Relaxed point defects in Cu2ZnSnSe4 (I-4)

Each is one defect in a periodic cell, named by the atoms that it adds and removes. Nearby atoms may have rearranged, and its site needn't be the most stable one. Unless it was free, the lattice is the bulk crystal's, which may come from another functional.

Zn in place of one Se atom (Cu12Se23Sn6Zn7, charge -2), loosely relaxed in r2SCAN:
48
Lattice="2.8493 -8.5479 -5.6914 2.8493 8.5479 -5.6914 8.5479 -2.8493 5.6914" pbc="T T T"
Cu 5.889 -2.717 -8.654
Cu 5.604 2.885 -8.194
Se 4.449 -4.035 -7.285
Se 7.127 -1.539 -6.983
Se 4.298 1.437 -6.91
Zn 5.659 -5.707 -5.865
Cu 2.939 -2.979 -5.718
Zn 11.432 -0.101 -5.696
Cu 8.545 -2.901 -5.602
Zn 5.717 -0.141 -5.618
Zn 3.762 -6.685 -4.844
Se 7.253 1.359 -4.372
Se 4.244 4.338 -4.386
Se 7.175 -4.41 -4.308
Se 12.944 -4.235 -4.341
Se 4.119 -1.428 -4.271
Se 9.883 -1.401 -4.26
Cu 8.271 5.815 -2.953
Sn 5.289 -8.138 -2.864
Sn 5.757 2.86 -2.895
Cu 8.53 -5.717 -2.773
Sn 5.697 -2.882 -2.829
Sn 11.377 -2.883 -2.768
Cu 2.814 0.039 -2.828
Cu 8.564 0.053 -2.817
Se 9.818 -10.06 -1.593
Se 7.151 -1.295 -1.383
Se 4.282 1.358 -1.435
Se 9.934 1.41 -1.378
Se 7.16 4.4 -1.361
Se 7.217 -7.083 -1.29
Se 9.911 -4.411 -1.269
Se 4.232 -4.321 -1.268
Se 1.454 -1.258 -1.342
Cu 11.143 5.618 -0.304
Cu 5.792 -5.688 0.014
Zn 8.455 -2.832 0.04
Zn 2.859 -2.676 0.035
Cu 5.684 0.007 0.036
Cu 11.348 0.064 0
Zn 8.575 2.861 -0.037
Se 10.548 -7.753 1.128
Se 10.053 -1.455 1.348
Se 6.88 -4.057 1.387
Se 4.138 -1.199 1.447
Se 7.024 1.535 1.361
Sn 8.673 -5.731 2.57
Sn 8.575 0.072 2.816

Zn in place of one Sn atom (Cu12Se24Sn5Zn7, charge -2), relaxed in r2SCAN:
48
Lattice="2.8493 -8.5479 -5.6914 2.8493 8.5479 -5.6914 8.5479 -2.8493 5.6914" pbc="T T T"
Cu 5.744 -2.896 -8.553
Sn 8.555 -0.029 -8.541
Cu 5.704 2.838 -8.517
Se 7.065 -1.515 -7.058
Se 4.336 -4.186 -7.048
Se 4.319 1.516 -7.038
Zn 5.763 -5.777 -5.762
Cu 8.587 -2.871 -5.735
Cu 2.859 -2.849 -5.694
Zn 11.393 -0.012 -5.7
Cu 2.882 2.891 -5.654
Cu 2.857 8.529 -5.693
Zn 5.78 0.055 -5.635
Cu 8.527 2.809 -5.643
Zn 5.632 5.635 -5.622
Se 7.215 -4.321 -4.353
Se 4.194 -7.077 -4.323
Se 12.917 -4.363 -4.337
Se 4.189 -1.367 -4.333
Se 9.872 -1.377 -4.318
Se 7.157 1.431 -4.254
Se 4.247 4.256 -4.252
Cu 8.549 -5.705 -2.865
Sn 5.691 -2.867 -2.857
Sn 11.432 -2.846 -2.875
Cu 8.509 0.027 -2.86
Zn 5.706 2.846 -2.86
Cu 2.878 0.026 -2.82
Sn 11.382 2.839 -2.82
Cu 8.495 5.657 -2.815
Se 4.292 1.395 -1.452
Se 9.92 -10.08 -1.382
Se 7.175 -7.028 -1.373
Se 9.928 -4.358 -1.389
Se 1.498 -1.342 -1.375
Se 7.161 -1.341 -1.373
Se 9.908 1.316 -1.359
Se 7.103 4.294 -1.437
Se 4.228 -4.373 -1.348
Zn 8.485 2.903 -0.074
Zn 8.545 -2.844 -0.006
Cu 5.651 0.026 -0.042
Se 4.374 -1.487 1.349
Se 7.03 1.456 1.349
Se 10.063 -7.177 1.368
Se 7.037 -4.23 1.37
Se 10.07 -1.474 1.358
Sn 8.556 0.009 2.842

Zn in place of one Sn atom (Cu12Se24Sn5Zn7, charge -1, atomic moments summing to 0.9 μB), relaxed in r2SCAN:
48
Lattice="2.8493 -8.5479 -5.6914 2.8493 8.5479 -5.6914 8.5479 -2.8493 5.6914" pbc="T T T"
Cu 5.731 -2.899 -8.563
Sn 8.557 -0.02 -8.541
Cu 5.705 2.837 -8.524
Se 7.063 -1.519 -7.063
Se 4.344 -4.187 -7.048
Se 4.323 1.523 -7.038
Zn 5.764 -5.782 -5.747
Cu 2.859 -2.851 -5.701
Cu 8.587 -2.869 -5.746
Cu 8.522 2.799 -5.66
Cu 2.879 2.897 -5.661
Zn 5.773 0.052 -5.625
Zn 5.635 5.636 -5.62
Se 7.219 -4.319 -4.356
Se 4.191 -7.079 -4.322
Se 12.924 -4.353 -4.335
Se 4.186 -1.372 -4.334
Se 9.87 -1.376 -4.327
Se 7.158 1.442 -4.256
Se 4.246 4.249 -4.252
Cu 8.546 -5.708 -2.873
Sn 5.69 -2.869 -2.856
Sn 11.422 -2.847 -2.858
Cu 8.512 0.027 -2.871
Cu 2.882 0.025 -2.83
Zn 5.703 2.843 -2.83
Sn 11.391 2.844 -2.822
Cu 8.496 5.651 -2.827
Se 4.288 1.387 -1.451
Se 9.916 -10.083 -1.383
Se 7.18 -7.025 -1.374
Se 4.227 -4.373 -1.352
Se 9.92 -4.364 -1.387
Se 1.503 -1.334 -1.374
Se 7.166 -1.332 -1.375
Se 9.901 1.319 -1.361
Se 7.112 4.299 -1.436
Zn 8.486 2.903 -0.05
Zn 8.551 -8.552 -0.001
Zn 8.545 -2.845 0.007
Cu 0.008 -0.019 -0.01
Cu 5.651 0.015 -0.045
Se 10.069 -7.172 1.37
Se 7.031 -4.236 1.367
Se 4.374 -1.486 1.352
Se 10.073 -1.47 1.359
Se 7.029 1.452 1.35
Sn 8.553 0.007 2.85

Sn in place of one Cu atom (Cu11Se24Sn7Zn6, charge +3), loosely relaxed in r2SCAN:
48
Lattice="2.8493 -8.5479 -5.6914 2.8493 8.5479 -5.6914 8.5479 -2.8493 5.6914" pbc="T T T"
Cu 5.684 -2.868 -8.542
Sn 8.628 -0.109 -8.452
Sn 5.707 2.837 -8.529
Se 4.308 -4.165 -7.068
Se 7.045 -1.555 -7.059
Se 4.207 1.438 -6.972
Zn 5.772 -5.612 -5.797
Zn 11.343 -0.102 -5.769
Cu 8.548 -2.856 -5.7
Cu 2.873 -2.812 -5.72
Zn 5.775 -0.051 -5.628
Cu 8.589 2.82 -5.646
Zn 5.622 5.752 -5.613
Se 4.274 -7.171 -4.417
Se 7.257 -4.357 -4.335
Se 12.929 -4.353 -4.35
Se 4.164 -1.365 -4.324
Se 9.84 -1.367 -4.324
Se 7.227 1.379 -4.316
Se 4.177 4.315 -4.311
Sn 11.311 -2.951 -2.946
Sn 5.812 -2.766 -2.943
Cu 8.563 -5.73 -2.837
Cu 2.859 0.02 -2.84
Cu 8.532 0.002 -2.83
Sn 5.708 2.853 -2.831
Sn 11.289 2.921 -2.753
Cu 8.529 5.692 -2.843
Se 9.929 -10.083 -1.396
Se 7.185 -7.018 -1.358
Se 9.892 -4.383 -1.354
Se 1.497 -1.314 -1.379
Se 4.225 1.324 -1.373
Se 9.892 1.311 -1.352
Se 7.178 4.379 -1.366
Se 4.333 -4.274 -1.29
Se 7.174 -1.302 -1.343
Zn 8.555 -2.824 -0.006
Cu 5.707 0.024 -0.003
Cu 11.355 0.037 0.041
Zn 8.515 2.846 -0.004
Cu 11.367 5.666 -0.039
Se 9.979 -7.087 1.289
Se 4.402 -1.473 1.341
Se 7.02 -4.195 1.357
Se 10.072 -1.489 1.365
Se 7.02 1.473 1.364
Sn 8.549 0.008 2.823

Sn in place of one Cu atom (Cu11Se24Sn7Zn6, charge +2, atomic moments summing to 0.7 μB), loosely relaxed in r2SCAN:
48
Lattice="2.8493 -8.5479 -5.6914 2.8493 8.5479 -5.6914 8.5479 -2.8493 5.6914" pbc="T T T"
Cu 5.684 -2.873 -8.547
Sn 8.618 -0.094 -8.493
Sn 5.681 2.826 -8.539
Se 4.318 -4.176 -7.062
Se 7.053 -1.556 -7.072
Se 4.131 1.346 -6.887
Zn 5.789 -5.631 -5.788
Zn 11.321 -0.063 -5.753
Cu 8.551 -2.855 -5.702
Cu 2.903 -2.786 -5.736
Zn 5.759 -0.079 -5.631
Cu 8.603 2.819 -5.647
Zn 5.637 5.76 -5.615
Se 4.35 -7.232 -4.491
Se 7.251 -4.34 -4.33
Se 12.917 -4.35 -4.339
Se 4.179 -1.381 -4.293
Se 9.847 -1.374 -4.324
Se 7.229 1.37 -4.339
Se 4.181 4.314 -4.32
Sn 11.309 -2.946 -2.916
Sn 5.809 -2.778 -2.893
Sn 5.723 2.85 -2.852
Cu 8.551 -5.731 -2.848
Cu 2.858 0.024 -2.84
Cu 8.543 0.011 -2.844
Sn 11.304 2.927 -2.793
Cu 8.537 5.698 -2.822
Se 9.915 -10.069 -1.361
Se 7.159 -7.025 -1.384
Se 9.877 -4.389 -1.366
Se 1.495 -1.329 -1.392
Se 4.251 1.329 -1.389
Se 9.899 1.331 -1.366
Se 7.177 4.372 -1.367
Se 7.205 -1.29 -1.346
Se 4.376 -4.218 -1.231
Zn 8.559 -2.828 0.002
Cu 5.71 0.012 -0.004
Cu 11.33 0.051 0.05
Zn 8.519 2.844 0
Cu 11.363 5.643 -0.045
Se 9.91 -7.003 1.208
Se 7.013 -4.179 1.368
Se 4.412 -1.483 1.356
Se 10.054 -1.474 1.39
Se 7.023 1.468 1.369
Sn 8.531 0.004 2.849

Sn in place of one Zn atom (Cu12Se24Sn7Zn5, charge +2), loosely relaxed in r2SCAN:
48
Lattice="2.8493 -8.5479 -5.6914 2.8493 8.5479 -5.6914 8.5479 -2.8493 5.6914" pbc="T T T"
Cu 5.659 -2.872 -8.575
Se 7.137 -1.6 -7.159
Se 4.321 -4.175 -7.063
Se 4.249 1.582 -7.136
Zn 5.678 -5.691 -5.704
Cu 8.568 -2.873 -5.671
Sn 5.691 -0.024 -5.688
Se 12.923 -4.324 -4.359
Se 4.171 -7.078 -4.341
Se 7.224 -4.344 -4.337
Se 9.868 -1.355 -4.341
Se 4.182 4.329 -4.339
Se 4.089 -1.448 -4.222
Se 7.293 1.442 -4.247
Sn 5.778 -8.492 -2.925
Cu 2.872 -5.693 -2.87
Sn 11.323 -2.927 -2.917
Cu 8.549 -5.71 -2.837
Sn 5.762 -2.928 -2.778
Cu 2.805 0.035 -2.798
Cu 8.571 -0.03 -2.809
Sn 5.642 2.91 -2.767
Se 9.933 -10.07 -1.38
Se 7.184 -7.027 -1.354
Se 9.902 -4.379 -1.351
Se 1.47 -1.34 -1.364
Se 9.922 1.333 -1.371
Se 7.195 4.39 -1.359
Se 4.202 -4.39 -1.348
Se 7.174 -1.322 -1.35
Se 4.218 1.32 -1.344
Zn 8.571 -8.564 -0.026
Cu 5.733 -5.675 -0.012
Cu 11.379 -5.723 -0.009
Zn 2.857 -2.834 -0.004
Zn 8.552 -2.839 0.012
Cu 5.709 0 0.013
Cu 11.372 0.023 0.023
Zn 8.54 2.834 0.002
Se 10.061 -7.185 1.362
Se 7.033 -4.217 1.375
Se 4.394 -1.493 1.352
Se 10.067 -1.472 1.369
Se 7.025 1.477 1.369
Sn 8.548 -5.698 2.838
Sn 8.539 0.007 2.841
Cu 5.712 -2.848 2.852
Cu 8.553 -2.848 5.669

Zn in place of one Cu atom (Cu23Se48Sn12Zn13, charge +1), relaxed in r2SCAN:
96
Lattice="-8.5479 -8.5479 -5.6914 8.5479 -8.5479 -5.6914 5.6986 -5.6986 11.3829" pbc="T T T"
Se 1.366 -15.589 -9.986
Cu -0.021 -14.225 -8.527
Se 1.376 -12.914 -7.059
Se -1.36 -15.563 -7.047
Zn 0.001 -17.091 -5.665
Cu -2.848 -14.242 -5.688
Cu 2.851 -14.245 -5.691
Zn -0.003 -11.396 -5.684
Zn 5.67 -11.419 -5.712
Cu 2.843 -8.552 -5.695
Zn 8.542 -8.543 -5.683
Se 4.174 -18.476 -4.32
Se 1.527 -15.718 -4.321
Se -1.517 -12.772 -4.323
Se 4.181 -12.773 -4.321
Se -4.16 -10.028 -4.331
Se 1.52 -10.024 -4.323
Se 7.185 -10.045 -4.285
Se -1.518 -7.073 -4.322
Se 4.167 -7.068 -4.337
Cu 2.855 -17.093 -2.845
Sn 0.007 -14.241 -2.844
Sn 5.704 -14.249 -2.842
Cu -2.836 -11.401 -2.842
Cu 2.851 -11.397 -2.849
Cu 8.576 -11.412 -2.829
Sn -5.673 -8.59 -2.821
Sn 0.003 -8.548 -2.844
Sn 5.673 -8.5 -2.812
Cu -2.848 -5.707 -2.849
Cu 2.847 -5.697 -2.849
Se 1.48 -18.422 -1.373
Se 4.221 -15.762 -1.364
Se -4.218 -12.724 -1.373
Se 1.482 -12.719 -1.369
Se 7.177 -12.721 -1.37
Se -1.476 -10.063 -1.364
Se 4.227 -10.071 -1.37
Se 9.918 -10.074 -1.35
Se -4.23 -7.025 -1.374
Se 1.482 -7.027 -1.372
Se -1.478 -4.384 -1.358
Se 4.225 -4.368 -1.372
Zn 2.833 -19.915 0.024
Cu 0.006 -17.098 -0.002
Cu 5.7 -17.085 -0.002
Zn 2.842 -14.242 0.004
Zn 8.545 -14.243 0.003
Cu 0.006 -11.394 -0.006
Cu 5.701 -11.399 -0.001
Zn -2.853 -8.546 0.003
Zn 2.844 -8.546 0.006
Cu 0.006 -5.71 0.002
Zn 2.873 -2.882 0.036
Se 4.37 -18.56 1.364
Se 1.327 -15.623 1.37
Se 7.027 -15.616 1.366
Se -1.317 -12.886 1.351
Se 4.372 -12.874 1.363
Se 10.068 -12.874 1.373
Se 1.33 -9.924 1.367
Se 7.025 -9.923 1.367
Se -1.331 -7.176 1.365
Se 4.371 -7.175 1.365
Se 1.331 -4.232 1.369
Sn 8.544 -17.095 2.84
Cu 11.384 -14.272 2.832
Cu 0.012 -14.234 2.839
Cu 5.703 -14.243 2.843
Sn -2.799 -11.373 2.812
Sn 2.86 -11.392 2.838
Sn 8.545 -11.398 2.848
Cu 0.01 -8.541 2.84
Cu 5.701 -8.549 2.842
Sn 2.857 -5.705 2.849
Sn 2.854 -17.085 2.853
Se -1.353 -15.611 4.298
Se 4.335 -15.569 4.324
Se 10.021 -15.577 4.324
Se 1.387 -12.918 4.319
Se 7.072 -12.915 4.328
Se 12.75 -12.883 4.287
Se -1.367 -9.857 4.324
Se 4.327 -9.872 4.32
Se 1.374 -7.214 4.326
Se 7.082 -7.225 4.317
Zn 0.036 -11.372 5.647
Cu 2.861 -14.246 5.688
Zn 5.689 -11.397 5.69
Cu 2.845 -8.553 5.684
Zn 5.706 -5.707 5.669
Cu 2.854 -2.862 5.695
Se 4.171 -7.066 7.042
Se 1.521 -10.027 7.061
Se 7.22 -10.019 7.059
Sn 5.655 -8.572 8.508

Cu in place of one Zn atom (Cu25Se48Sn12Zn11, charge -1), relaxed in r2SCAN:
96
Lattice="-8.5479 -8.5479 -5.6914 8.5479 -8.5479 -5.6914 5.6986 -5.6986 11.3829" pbc="T T T"
Se 1.332 -15.626 -10.002
Cu -0.028 -14.263 -8.521
Se 1.37 -12.927 -7.053
Se -1.339 -15.595 -7.017
Cu 2.836 -14.268 -5.669
Zn -0.01 -11.409 -5.682
Zn 5.703 -11.387 -5.666
Cu -2.846 -8.554 -5.695
Cu 2.85 -8.559 -5.692
Cu 8.548 -8.55 -5.681
Se 1.499 -15.762 -4.362
Se 4.167 -18.476 -4.327
Se -1.514 -12.785 -4.314
Se 4.178 -12.775 -4.325
Se -4.178 -10.026 -4.329
Se 1.52 -10.035 -4.323
Se 7.214 -10.016 -4.307
Se -1.521 -7.077 -4.322
Se 4.173 -7.082 -4.33
Cu 2.84 -17.076 -2.863
Sn 0.045 -14.277 -2.874
Cu 2.852 -5.704 -2.852
Sn 5.7 -14.246 -2.84
Cu -2.848 -11.406 -2.85
Cu 2.859 -11.4 -2.84
Cu 8.573 -11.385 -2.828
Sn -5.726 -8.59 -2.82
Sn 0.002 -8.556 -2.845
Sn 5.729 -8.502 -2.814
Cu -2.852 -5.707 -2.842
Se 1.472 -18.428 -1.384
Se 4.223 -15.769 -1.364
Se -4.221 -12.732 -1.368
Se 1.474 -12.723 -1.365
Se 7.177 -12.72 -1.366
Se -1.481 -10.069 -1.364
Se 4.24 -10.065 -1.377
Se -4.235 -7.033 -1.377
Se 1.48 -7.034 -1.37
Se -1.481 -4.368 -1.363
Se 4.216 -4.371 -1.365
Se 9.889 -10.047 -1.331
Cu 5.699 -17.104 0.001
Zn 2.839 -14.245 -0.003
Zn 8.547 -14.235 0.014
Cu -0.002 -11.401 0.002
Cu 5.714 -11.387 0.02
Zn 2.866 -8.56 -0.007
Zn -2.871 -8.544 -0.002
Cu 8.549 -8.549 0
Cu 0 -5.706 -0.002
Cu 5.71 -5.711 -0.016
Zn 2.845 -2.848 0.006
Se 7.047 -9.887 1.329
Se 4.362 -18.578 1.364
Se 1.326 -15.627 1.365
Se 7.028 -15.624 1.368
Se -1.333 -12.88 1.366
Se 4.369 -12.881 1.364
Se 10.059 -12.862 1.378
Se 1.333 -9.922 1.365
Se -1.336 -7.181 1.366
Se 4.373 -7.178 1.367
Se 1.323 -4.226 1.367
Sn 2.847 -17.102 2.846
Cu 0.002 -14.252 2.843
Cu 5.704 -14.247 2.846
Cu 11.395 -14.243 2.842
Sn -2.854 -11.4 2.844
Sn 2.852 -11.404 2.844
Sn 8.504 -11.367 2.821
Cu 0.003 -8.551 2.843
Cu 5.708 -8.576 2.831
Sn 2.85 -5.701 2.842
Sn 8.546 -17.099 2.856
Se -1.377 -15.574 4.323
Se 4.328 -15.581 4.317
Se 10.031 -15.577 4.325
Se 1.372 -12.918 4.326
Se 7.074 -12.92 4.331
Se 12.77 -12.918 4.329
Se -1.369 -9.881 4.322
Se 4.32 -9.877 4.324
Se 1.369 -7.214 4.328
Se 7.08 -7.22 4.306
Zn -0.013 -11.404 5.705
Zn 5.693 -11.403 5.689
Zn 11.371 -11.397 5.687
Cu 8.547 -8.554 5.68
Cu 2.848 -8.55 5.694
Zn 5.711 -5.713 5.671
Cu 2.831 -2.844 5.664
Se 1.517 -10.026 7.061
Se 7.215 -10.027 7.056
Se 4.18 -7.069 7.056
Sn 5.698 -8.55 8.537
